Relaxed structures: Pnma NdRhO3(001) on Amm2 BaTiO3(010)

1 cell of NdRhO3(001) on 2 of BaTiO3(010), with [100] along [001]; the film is strained by +2.2% and −2.4% in the plane and +0.6% along its normal. The learned potential PET-MAD placed the film on the substrate, for up to three pairs of terminations. DFT then relaxed up to 6 Å on each side of the interface, with the rest of the substrate held and the rest of the film rigid, and the same atoms of each slab alone.

The interface (14 Ba, 18 Nd, 96 O, 18 Rh and 14 Ti atoms), relaxed in r2SCAN+rVV10:
160
Lattice="0 5.6833 0 -7.9432 0 0 0 0 57.6" pbc="T T F"
O -5.959 1.417 6.983
O -1.988 1.417 6.983
Ba -7.94 0.006 8.042
Ba -3.968 0.006 8.042
O -3.977 3.015 8.14
O -0.005 3.015 8.14
Ti -5.948 2.628 8.225
Ti -1.976 2.628 8.225
O -5.961 4.432 9.526
O -1.989 4.432 9.526
O -5.957 1.513 9.645
O -1.985 1.513 9.645
O -3.975 0.065 10.975
O -0.003 0.065 10.975
Ba -7.94 2.854 11.025
Ba -3.969 2.854 11.025
Ti -5.951 5.599 10.971
Ti -1.98 5.599 10.971
O -5.957 1.513 12.435
O -1.986 1.513 12.435
O -5.957 4.354 12.389
O -1.986 4.354 12.389
Ba -3.972 0.007 13.829
Ba 0 0.007 13.829
Ti -5.957 2.783 13.829
Ti -1.986 2.783 13.829
O -3.972 2.919 13.829
O 0 2.919 13.829
O -5.957 1.513 15.223
O -1.986 1.513 15.223
O -5.957 4.354 15.269
O -1.986 4.354 15.269
O -3.972 0.078 16.663
O 0 0.078 16.663
Ba -3.972 2.849 16.663
Ba 0 2.849 16.663
Ti -5.957 5.625 16.663
Ti -1.986 5.625 16.663
O -5.957 1.513 18.103
O -1.986 1.513 18.103
O -5.957 4.354 18.057
O -1.986 4.354 18.057
Ba -3.972 0.007 19.497
Ba 0 0.007 19.497
Ti -5.957 2.783 19.497
Ti -1.986 2.783 19.497
O -3.972 2.919 19.497
O 0 2.919 19.497
O -5.946 1.515 20.883
O -1.986 1.515 20.884
O -5.942 4.361 20.952
O -1.987 4.362 20.953
O -7.913 0.072 22.3
Ba -3.982 2.851 22.323
Ba -0.01 2.865 22.325
Ti -6.017 5.642 22.342
Ti -2.031 5.642 22.344
O -3.939 0.071 22.369
O -6.002 1.53 23.738
O -1.927 1.53 23.737
O -5.994 4.362 23.759
O -1.938 4.362 23.759
Ba -0.007 0.063 25.132
O -3.966 2.898 25.068
Ti -5.936 2.804 25.178
Ti -2.021 2.805 25.175
Ba -3.977 5.64 25.165
O -7.936 2.93 25.387
O -5.775 1.45 26.448
O -2.163 1.45 26.448
O -2.197 4.105 26.749
O -5.74 4.103 26.751
O -7.941 5.542 27.651
Nd -3.969 2.7 27.801
Nd -0.001 3.233 27.912
Rh -5.952 0.106 27.964
Rh -1.987 0.107 27.964
O -3.97 0.377 28.428
O -6.385 1.813 28.989
O -1.558 1.815 28.991
O -6.325 4.642 29.604
O -1.619 4.644 29.607
O -3.97 3.098 30.068
Nd -0.001 0.453 30.487
Rh -5.95 2.924 30.632
Rh -1.99 2.925 30.64
Nd -3.966 5.393 30.726
O -7.941 2.761 31.185
O -5.526 1.205 31.649
O -2.416 1.202 31.649
O -5.534 4.049 32.293
O -2.422 4.058 32.294
O -7.94 5.67 32.774
Nd -3.979 2.539 33.2
Rh -5.941 0.086 33.316
Rh -1.971 0.088 33.317
Nd -7.903 3.315 33.431
O -3.942 0.181 33.861
O -6.321 1.793 34.338
O -1.578 1.855 34.305
O -6.316 4.636 34.984
O -1.574 4.692 35.014
O -3.941 3.018 35.46
Nd -7.902 0.475 35.889
Rh -5.943 2.93 36.002
Rh -1.97 2.928 36.003
Nd -3.979 5.379 36.115
O -7.94 2.829 36.546
O -5.563 1.224 37.028
O -2.369 1.164 36.993
O -2.372 4.01 37.7
O -5.565 4.066 37.666
O -7.94 5.67 38.148
Nd -3.979 2.539 38.574
Rh -5.941 0.086 38.69
Rh -1.971 0.088 38.691
Nd -7.903 3.315 38.805
O -3.942 0.181 39.234
O -6.321 1.793 39.712
O -1.578 1.855 39.679
O -6.316 4.636 40.358
O -1.574 4.692 40.388
O -3.941 3.018 40.834
Nd -7.902 0.475 41.263
Rh -5.943 2.93 41.376
Rh -1.97 2.928 41.377
Nd -3.979 5.379 41.489
O -7.94 2.829 41.92
O -5.563 1.224 42.402
O -2.369 1.164 42.367
O -5.565 4.066 43.04
O -2.372 4.01 43.074
O -7.94 5.67 43.522
Nd -3.979 2.539 43.948
Rh -5.941 0.086 44.064
Rh -1.971 0.088 44.065
Nd -7.903 3.315 44.179
O -3.942 0.181 44.608
O -6.321 1.793 45.086
O -1.578 1.855 45.053
O -6.319 4.669 45.75
O -1.56 4.665 45.757
O -3.961 3.043 46.236
Nd -7.909 0.4 46.778
Rh -5.939 2.95 46.806
Rh -1.992 2.935 46.797
Nd -3.957 5.373 46.921
O -7.933 2.8 47.336
O -2.182 1.12 47.654
O -5.402 1.335 47.854
O -5.64 4.121 48.479
O -2.446 4.056 48.5
O -0.089 5.583 49.229
Rh -6.044 0.294 49.411
Rh -2.146 0.283 49.439
Nd -0.157 3.114 49.633
Nd -4.123 2.703 49.753
O -4.064 0.217 49.971
O -6.274 1.97 50.465
O -1.975 1.961 50.468

The strained slab of Pnma NdRhO3(001) alone (18 Nd, 54 O and 18 Rh atoms), relaxed in r2SCAN+rVV10:
90
Lattice="0 5.6833 0 -7.9432 0 0 0 0 38.4" pbc="T T F"
O -5.961 3.821 7.536
O -2.333 3.791 7.574
O -0.13 5.557 7.979
Nd -4.161 2.677 8.35
Nd -0.171 3.179 8.329
Rh -6.136 5.54 8.525
Rh -2.089 5.519 8.58
O -4.085 0.274 8.791
O -1.622 1.669 9.527
O -6.477 1.755 9.479
O -1.421 4.519 10.131
O -6.214 4.742 10.308
O -3.985 3.101 10.577
Nd -0.012 0.5 11.017
Rh -5.992 2.921 11.126
Rh -1.996 2.892 11.137
Nd -3.985 5.421 11.207
O -0.018 2.772 11.722
O -5.52 1.228 12.183
O -2.432 1.2 12.179
O -5.541 4.041 12.806
O -2.44 4.077 12.777
O 0 5.674 13.297
Nd -3.983 2.543 13.724
Rh -5.945 0.09 13.839
Rh -1.975 0.092 13.841
Nd -7.907 3.319 13.954
O -3.946 0.185 14.384
O -1.582 1.859 14.828
O -6.325 1.797 14.861
O -6.321 4.639 15.507
O -1.579 4.696 15.538
O -3.945 3.022 15.983
Nd -7.906 0.478 16.413
Rh -5.947 2.933 16.526
Rh -1.974 2.931 16.527
Nd -3.983 5.383 16.639
O -0.001 2.832 17.07
O -2.373 1.168 17.516
O -5.567 1.228 17.552
O -2.376 4.014 18.224
O -5.569 4.07 18.19
O 0 5.674 18.671
Nd -3.983 2.543 19.098
Rh -5.945 0.09 19.213
Rh -1.975 0.092 19.215
Nd -7.907 3.319 19.328
O -3.946 0.185 19.758
O -6.325 1.797 20.235
O -1.582 1.859 20.202
O -6.321 4.639 20.881
O -1.579 4.696 20.912
O -3.945 3.022 21.357
Nd -7.906 0.478 21.787
Rh -5.947 2.933 21.899
Rh -1.974 2.931 21.901
Nd -3.983 5.383 22.013
O -0.001 2.832 22.444
O -5.567 1.228 22.926
O -2.373 1.168 22.89
O -2.376 4.014 23.598
O -5.569 4.07 23.564
O 0 5.674 24.045
Nd -3.983 2.543 24.472
Rh -5.945 0.09 24.587
Rh -1.975 0.092 24.588
Nd -7.907 3.319 24.702
O -3.946 0.185 25.132
O -6.325 1.797 25.61
O -1.582 1.859 25.576
O -6.323 4.673 26.274
O -1.564 4.669 26.28
O -3.965 3.047 26.76
Nd -7.913 0.404 27.301
Rh -1.996 2.939 27.321
Rh -5.943 2.954 27.329
Nd -3.961 5.377 27.445
O -7.937 2.804 27.86
O -2.186 1.124 28.178
O -5.406 1.339 28.377
O -5.644 4.125 29.002
O -2.45 4.059 29.023
O -0.093 5.587 29.753
Rh -6.048 0.298 29.935
Rh -2.151 0.287 29.962
Nd -0.161 3.118 30.156
Nd -4.127 2.707 30.276
O -4.068 0.221 30.494
O -6.278 1.973 30.988
O -1.979 1.965 30.991
